Relaxed point defects in CdAgGaTe3 (I-42d)

Each is one defect in a periodic cell, named by the atoms that it adds and removes. Nearby atoms may have rearranged, and its site needn't be the most stable one. Unless it was free, the lattice is the bulk crystal's, which may come from another functional.

Ga in place of one Te atom (Ag16Cd16Ga17Te47, charge +3), relaxed in r2SCAN+rVV10:
96
Lattice="0 12.7704 0 12.7704 6.3852 0 3.1926 -3.1926 -18.5907" pbc="T T T"
Cd 9.533 3.212 -18.573
Cd 12.632 6.349 -18.581
Cd 12.74 12.807 -18.58
Cd 6.372 6.361 -18.54
Te 14.277 4.686 -16.991
Te 11.222 1.713 -16.911
Te 4.853 8.114 -16.936
Te 11.184 8.094 -16.92
Te 7.978 11.128 -16.924
Te 14.334 11.136 -16.885
Te 7.826 4.619 -16.845
Ga 5.284 0.941 -16.26
Ag 3.244 6.438 -15.453
Ag 9.557 6.352 -15.481
Ga 6.464 9.55 -15.462
Ga 12.771 9.574 -15.451
Ag 3.049 -0.164 -15.354
Ga 12.787 3.177 -15.405
Ag 9.606 12.797 -15.425
Ga 6.365 3.148 -15.241
Te 11.298 4.821 -13.974
Te 7.939 7.983 -13.956
Te 14.364 8.054 -13.962
Te 11.286 11.167 -13.959
Te 5.017 11.297 -14.01
Te 4.827 4.796 -13.909
Te 14.327 14.392 -13.943
Te 8 1.622 -13.828
Ga 6.395 6.412 -12.493
Ga 12.828 6.408 -12.501
Ag 3.235 9.7 -12.499
Ga 12.793 12.779 -12.5
Ag 9.611 9.585 -12.421
Ga 6.469 0.061 -12.337
Ag 3.186 3.249 -12.329
Ag 9.692 3.294 -12.343
Te 4.848 7.975 -11.051
Te 7.906 4.895 -10.98
Te 14.325 4.885 -10.985
Te 11.271 7.897 -11.003
Te 11.226 14.254 -10.983
Te 4.842 1.531 -10.933
Te 7.951 11.218 -10.937
Te 14.289 11.3 -10.939
Cd 3.188 -0.003 -9.269
Cd 6.384 3.227 -9.272
Cd 9.608 6.393 -9.316
Cd 3.206 6.467 -9.335
Cd 6.373 9.567 -9.262
Cd 12.761 9.584 -9.294
Cd 9.567 12.776 -9.258
Cd 12.753 15.975 -9.324
Te 4.678 4.77 -7.658
Te 1.669 1.666 -7.629
Te 11.064 4.706 -7.635
Te 8.077 8.032 -7.641
Te 1.657 8.057 -7.641
Te 4.694 11.106 -7.614
Te 11.077 11.105 -7.622
Te 8.047 14.441 -7.618
Ag 6.37 6.4 -6.202
Ag 12.733 6.39 -6.223
Ag 6.369 12.774 -6.185
Ag 12.741 12.788 -6.206
Ga 3.182 3.221 -6.146
Ga 3.17 9.578 -6.116
Ga 9.554 9.582 -6.116
Ga 9.548 15.968 -6.093
Te 4.772 1.691 -4.669
Te 1.59 4.752 -4.681
Te 11.143 8.036 -4.671
Te 4.772 8.052 -4.659
Te 1.57 11.123 -4.676
Te 7.933 4.737 -4.648
Te 7.959 11.113 -4.649
Te 11.166 14.438 -4.649
Ga 12.784 9.564 -3.294
Ga 6.344 3.205 -3.193
Ga 6.364 9.579 -3.208
Ag 3.239 12.722 -3.167
Ga 12.777 15.972 -3.217
Ag 3.246 6.331 -3.128
Ag 9.561 6.369 -3.128
Ag 9.605 12.734 -3.111
Te 1.485 1.601 -1.768
Te 1.56 8.038 -1.715
Te 7.84 8.003 -1.698
Te 11.204 10.959 -1.689
Te 7.923 14.461 -1.718
Te 11.241 17.475 -1.695
Te 4.812 4.686 -1.577
Te 4.845 11.08 -1.647
Cd 12.349 13.055 -0.395
Cd 3.118 3.031 -0.065
Cd 12.756 6.363 -0.065
Cd 6.422 12.785 -0.108

Ga in place of one Te atom (Ag16Cd16Ga17Te47, charge +2, atomic moments summing to 0.6 μB), relaxed in r2SCAN+rVV10:
96
Lattice="0 12.7704 0 12.7704 6.3852 0 3.1926 -3.1926 -18.5907" pbc="T T T"
Cd 9.506 3.199 -18.566
Cd 12.647 6.34 -18.576
Cd 12.748 12.789 -18.578
Cd 6.388 6.354 -18.527
Te 14.273 4.655 -16.997
Te 11.218 1.701 -16.921
Te 4.86 8.112 -16.935
Te 11.19 8.075 -16.915
Te 7.974 11.123 -16.934
Te 14.34 11.118 -16.882
Te 7.791 4.58 -16.844
Ga 5.181 1.041 -16.36
Ag 9.52 6.329 -15.514
Ag 3.246 6.436 -15.456
Ga 6.461 9.568 -15.459
Ag 3.035 -0.162 -15.383
Ga 12.769 3.169 -15.401
Ga 12.766 9.566 -15.439
Ag 9.606 12.784 -15.431
Ga 6.27 3.097 -15.249
Te 11.289 4.83 -13.979
Te 7.94 7.995 -13.961
Te 14.369 8.054 -13.962
Te 11.288 11.17 -13.951
Te 5.01 11.319 -14.021
Te 8.012 1.635 -13.852
Te 4.839 4.831 -13.886
Te 14.322 14.392 -13.943
Ga 6.4 6.434 -12.483
Ga 12.828 6.404 -12.503
Ag 3.238 9.705 -12.512
Ga 12.799 12.78 -12.488
Ga 6.498 0.077 -12.375
Ag 9.605 9.594 -12.418
Ag 3.208 3.248 -12.333
Ag 9.681 3.299 -12.342
Te 7.912 4.913 -10.969
Te 14.33 4.888 -10.985
Te 11.276 7.903 -11.004
Te 4.849 7.991 -11.036
Te 11.242 14.268 -10.975
Te 4.862 1.526 -10.944
Te 7.947 11.23 -10.937
Te 14.295 11.291 -10.936
Cd 3.199 0.005 -9.278
Cd 6.389 3.227 -9.282
Cd 9.612 6.404 -9.313
Cd 3.217 6.457 -9.336
Cd 6.371 9.584 -9.258
Cd 12.761 9.588 -9.287
Cd 9.579 12.782 -9.273
Cd 12.768 15.979 -9.312
Te 4.685 4.76 -7.654
Te 1.679 1.669 -7.631
Te 11.071 4.717 -7.632
Te 8.077 8.04 -7.64
Te 1.678 8.06 -7.641
Te 4.693 11.117 -7.605
Te 11.073 11.105 -7.62
Te 8.061 14.445 -7.626
Ag 6.372 6.401 -6.206
Ag 12.75 6.392 -6.217
Ag 6.384 12.785 -6.189
Ag 12.753 12.79 -6.217
Ga 3.189 3.215 -6.135
Ga 3.182 9.574 -6.106
Ga 9.557 9.581 -6.109
Ga 9.556 15.971 -6.095
Te 4.782 1.687 -4.668
Te 1.587 4.743 -4.682
Te 4.778 8.044 -4.65
Te 11.147 8.032 -4.671
Te 1.581 11.117 -4.672
Te 11.17 14.434 -4.656
Te 7.939 4.732 -4.646
Te 7.961 11.106 -4.647
Ga 12.782 9.558 -3.284
Ga 6.346 3.205 -3.182
Ga 6.371 9.572 -3.199
Ag 3.248 12.723 -3.16
Ga 12.777 15.966 -3.224
Ag 3.233 6.328 -3.119
Ag 9.562 6.373 -3.119
Ag 9.601 12.74 -3.116
Te 1.489 1.596 -1.774
Te 1.554 8.041 -1.707
Te 7.836 7.994 -1.682
Te 11.204 10.965 -1.691
Te 7.917 14.447 -1.706
Te 11.243 17.463 -1.697
Te 4.801 4.668 -1.578
Te 4.854 11.073 -1.645
Cd 12.362 13.039 -0.385
Cd 6.411 12.778 -0.081
Cd 12.769 19.121 -0.073
Cd 3.06 3.058 -0.019
